Relaxed structures: amorphous SiO2/HfO2 with an oxide layer of 50% Ba and 50% Gd

Each slab has the added oxide between SiO2 below and HfO2 above. Learned potentials melted, quenched and relaxed it. DFT then relaxed only its middle, for up to 12 steps.

A slab (Ba4Gd4Hf24O106Si24), relaxed in r2SCAN:
162
Lattice="10.5 0 0 0 10.5 0 0 0 30" pbc="T T F"
O 7.371 4.934 5.518
O 4.651 5.591 5.49
O 2.756 3.813 5.726
O 6.246 7.569 5.704
O 1.428 1.684 5.765
O 9.384 2.866 5.76
O 9.777 0.232 6.029
Si 6.162 5.963 6.007
O 4.251 1.66 6.192
Si 10.389 1.69 6.333
Si 8.045 3.649 6.346
Si 3.29 5.213 6.308
O 2.093 6.323 6.321
O 6.211 10.37 6.33
Si 2.782 2.344 6.414
O 6.855 2.518 6.369
O 8.3 8.687 6.478
O 0.492 8.458 6.668
Si 6.706 8.83 6.65
Si 5.757 1.38 6.805
Si 9.676 9.382 6.913
Si 1.117 7.121 7.359
O 6.214 5.723 7.612
O 8.59 4.231 7.786
O 3.717 4.89 7.839
O 10.267 6.33 7.845
O 10.495 1.789 7.965
O 2.528 2.356 8.033
O 6.161 8.542 8.147
O 5.701 1.542 8.418
O 9.468 9.701 8.484
O 0.676 4.146 8.65
Si 9.78 4.975 8.611
Si 5.046 5.304 8.644
O 2.06 7.514 8.63
Si 1.121 2.605 8.806
O 5.476 3.981 9.502
Si 6.202 7.947 9.643
Si 5.907 2.429 9.716
O 5.268 6.557 9.689
Si 9.089 9.08 9.922
O 7.846 7.988 9.965
O 9.364 5.331 10.131
O 7.479 2.278 10.186
Si 1.548 7.795 10.228
O 1.072 2.152 10.359
O 0.051 8.492 10.396
O 4.936 1.669 10.72
O 5.425 8.872 10.691
O 8.619 10.313 10.872
O 1.218 6.363 11.006
O 2.728 8.609 10.966
Si 8.076 1.292 11.341
Si 10.326 5.547 11.434
Si 4.202 8.737 11.795
Si 0.492 2.482 11.884
O 0.439 4.13 11.918
O 9.425 1.933 12.002
Si 5.167 1.174 12.249
O 6.844 1.043 12.381
O 4.308 10.261 12.472
O 9.418 6.224 12.6
O 4.307 7.439 12.72
Ba 3.146 4.92 12.956
O 1.421 2.004 13.068
O 4.534 2.344 13.112
O 6.675 9.056 13.892
Ba 9.225 9.788 14.034
O 0.767 5.848 14.256
Si 9.626 6.038 14.27
Ba 6.297 6.659 14.461
Gd 3.126 1.471 14.643
O 8.819 4.827 14.923
O 9.159 7.406 15.032
O 3.14 6.109 15.243
Si 6.133 9.715 15.27
O 5.102 0.507 15.372
O 2.203 10.094 15.462
O 4.319 3.231 15.672
Si 1.598 5.886 15.696
O 7.5 10.384 15.868
O 5.438 8.459 16.069
Gd 3.207 8.314 16.29
O 1.288 4.463 16.383
O 1.099 7.228 16.451
O 10.149 9.788 16.543
O 2.506 1.923 16.788
Hf 5.692 2.009 16.808
O 7.617 2.379 16.846
Gd 9.408 3.819 16.974
O 10.227 1.722 17.064
Hf 1.367 0.396 17.211
Hf 3.142 3.855 17.334
Hf 9.783 7.833 17.311
Hf 8.625 0.512 17.408
O 9.231 5.972 17.944
O 2.501 9.299 18
O 5.029 3.425 18.071
O 3.087 5.725 18.086
O 8.324 9.033 18.126
O 5.789 0.694 18.303
O 0.19 8.242 19.008
O 2.202 3.553 19.163
O 8.996 3.64 19.201
O 1.638 0.708 19.264
O 9.031 0.666 19.388
Hf 1.977 9.173 19.95
Hf 2.26 5.587 19.958
Hf 9.015 5.595 20.013
O 2.84 7.447 20.133
Hf 8.98 9.15 20.109
Gd 5.559 3.743 20.173
O 8.175 7.368 20.167
Hf 5.524 0.604 20.307
Ba 5.516 7.501 20.335
Hf 2.092 2.097 20.538
O 4.144 2.06 20.551
O 6.911 2.071 20.604
Hf 8.94 2.227 20.604
O 0.363 5.321 20.676
O 7.105 9.805 20.84
O 3.876 9.864 20.773
O 3.842 4.913 20.897
O 7.327 4.871 20.864
O 0.27 9.696 20.97
O 0.292 2.524 21.137
O 2.041 0.865 22.494
O 5.535 0.863 22.488
O 9.044 0.867 22.486
O 2.041 6.114 22.49
O 5.538 6.114 22.49
O 9.042 6.117 22.488
O 2.039 3.591 22.684
O 5.536 3.593 22.679
O 9.038 3.595 22.681
O 2.041 8.84 22.682
O 5.537 8.842 22.686
O 9.041 8.846 22.682
Hf 0.288 4.711 22.974
Hf 3.788 4.712 22.975
Hf 7.288 4.712 22.974
Hf 0.292 9.963 22.975
Hf 3.789 9.961 22.979
Hf 7.289 9.96 22.973
Hf 2.038 2.127 24.076
Hf 5.537 2.126 24.069
Hf 9.038 2.125 24.069
Hf 2.039 7.376 24.073
Hf 5.539 7.375 24.074
Hf 9.04 7.378 24.07
O 0.289 0.837 24.445
O 3.79 0.838 24.448
O 7.29 0.836 24.439
O 0.289 6.088 24.442
O 3.788 6.087 24.445
O 7.29 6.087 24.442
O 0.286 3.278 24.499
O 3.789 3.279 24.501
O 7.286 3.276 24.495
O 0.289 8.53 24.5
O 3.787 8.528 24.506
O 7.289 8.528 24.499

A slab (Ba4Gd4Hf24O106Si24), relaxed in r2SCAN:
162
Lattice="10.5 0 0 0 10.5 0 0 0 30" pbc="T T F"
O 0.847 8.879 5.371
O 0.932 1.259 5.587
O 0.265 6.257 5.698
O 2.784 7.264 5.713
Si 1.23 7.497 6.141
Si 0.783 10.255 6.222
O 1.045 3.868 6.292
O 5.348 8.243 6.323
O 8.918 4.305 6.36
O 4.71 5.647 6.451
Si 10.377 4.962 6.605
Si 4.135 7.156 6.57
Si 1.398 2.364 6.716
O 9.794 10.191 6.818
O 8.168 1.87 6.942
O 2.973 2.084 7.017
O 4.761 0.127 7.108
O 6.418 3.913 7.138
O 2.071 10.156 7.24
Si 7.937 3.423 7.315
O 7.31 9.97 7.323
Si 5.804 9.42 7.391
Si 8.584 0.428 7.565
Si 3.33 0.616 7.647
Si 5.347 4.935 7.767
O 1.03 7.616 7.771
O 0.608 2.029 8.097
O 3.703 7.353 8.129
O 10.328 5.417 8.167
O 4.253 4.157 8.676
O 5.888 6.121 8.789
O 8.192 3.64 8.888
Si 0.256 6.779 8.936
O 5.713 8.797 8.895
O 9.165 0.664 9.087
Si 4.938 7.411 9.185
O 3.46 0.611 9.254
Si 0.034 1.479 9.485
O 9.652 7.709 9.675
O 1.303 6.263 10.038
O 5.999 0.352 10.196
Si 4.006 3.844 10.239
O 0.982 0.548 10.283
O 10.132 2.785 10.379
Si 8.566 3.166 10.418
Si 4.489 0.851 10.489
O 4.645 2.447 10.591
O 2.417 4.008 10.648
O 4.605 7.444 10.78
O 7.974 9.363 10.99
O 7.819 1.873 11.101
Si 9.141 8.251 11.117
Si 1.635 5.296 11.249
O 2.201 8.463 11.152
Si 7.19 0.316 11.29
O 4.832 4.774 11.285
O 8.374 4.347 11.536
O 3.904 0.337 11.863
Si 3.381 7.714 11.858
O 8.682 6.906 11.963
Gd 1.838 10.38 12.013
O 10.244 8.942 12.101
O 0.32 5.138 12.164
O 2.841 6.068 12.203
Si 9.217 5.412 12.474
O 6.74 0.283 12.811
Si 4.203 4.992 12.776
O 3.824 8.254 13.294
O 3.435 3.805 13.476
Ba 6.413 8.001 13.532
Ba 6.686 2.607 13.71
O 5.265 5.674 13.707
Si 10.165 9.25 13.719
O 0.409 0.212 13.82
O 8.94 5.258 14.034
O 8.676 9.214 14.335
O 0.512 8.181 14.594
O 8.72 2.62 15.355
Gd 0.028 1.433 15.672
Ba 2.89 8.62 15.713
Ba 3.066 4.622 15.815
O 2.455 1.358 15.956
Gd 8.944 4.593 16.2
Gd 9.309 8.108 16.152
O 7.597 6.676 16.299
O 4.847 2.65 16.402
O 4.566 6.689 16.431
O 4.712 10.442 16.613
Si 3.878 1.339 16.661
O 10.349 10.06 16.872
O 0.347 3.277 17.017
O 0.119 6.511 16.988
Hf 6.093 6.466 17.534
O 6.962 4.442 17.659
Hf 5.625 3.131 18.311
O 6.398 8.429 18.27
O 3.79 1.496 18.36
O 4.357 4.711 18.45
O 3.662 8.657 18.392
O 6.379 1.232 18.498
O 9.083 8.294 18.54
O 9.121 1.389 18.611
Hf 5.194 9.986 18.622
O 9.544 4.816 18.766
Hf 10.257 10.1 18.829
Hf 0.023 2.917 18.916
Hf 0.002 6.717 18.912
O 1.087 1.03 19.311
O 1.845 6.257 19.498
O 0.967 8.603 19.469
O 6.846 6.387 19.67
O 1.769 3.41 19.778
O 6.8 3.19 20.044
Hf 3.201 4.87 20.05
Hf 2.824 8.163 20.034
Hf 7.675 8.265 20.012
Hf 7.714 1.282 20.068
Hf 2.821 1.551 20.108
Hf 8.009 4.803 20.091
O 6.588 9.989 20.258
O 9.103 10.083 20.541
O 3.784 10.164 20.459
O 4.138 3.053 20.585
O 9.283 3.059 20.612
O 4.07 6.641 20.624
O 9.229 6.631 20.595
O 2.8 1.359 22.198
O 8.047 1.357 22.195
O 2.795 4.851 22.201
O 8.044 4.851 22.202
O 2.799 8.35 22.202
O 8.047 8.348 22.2
O 0.073 1.353 22.395
O 5.324 1.352 22.39
O 0.07 4.852 22.404
O 5.322 4.851 22.398
O 0.073 8.35 22.398
O 5.323 8.351 22.395
Hf 4.207 3.101 22.683
Hf 9.458 3.101 22.688
Hf 4.208 6.599 22.685
Hf 9.458 6.601 22.691
Hf 4.211 10.102 22.684
Hf 9.461 10.102 22.682
Hf 1.545 1.352 23.782
Hf 6.795 1.352 23.779
Hf 6.793 4.85 23.785
Hf 1.544 4.85 23.787
Hf 1.544 8.35 23.786
Hf 6.793 8.35 23.783
O 8.087 10.104 24.149
O 0.395 3.1 24.214
O 2.836 3.101 24.157
O 5.645 3.1 24.208
O 8.086 3.1 24.159
O 0.395 6.603 24.218
O 2.835 6.601 24.155
O 5.645 6.602 24.211
O 8.085 6.601 24.161
O 0.398 10.102 24.209
O 2.838 10.104 24.154
O 5.648 10.103 24.208
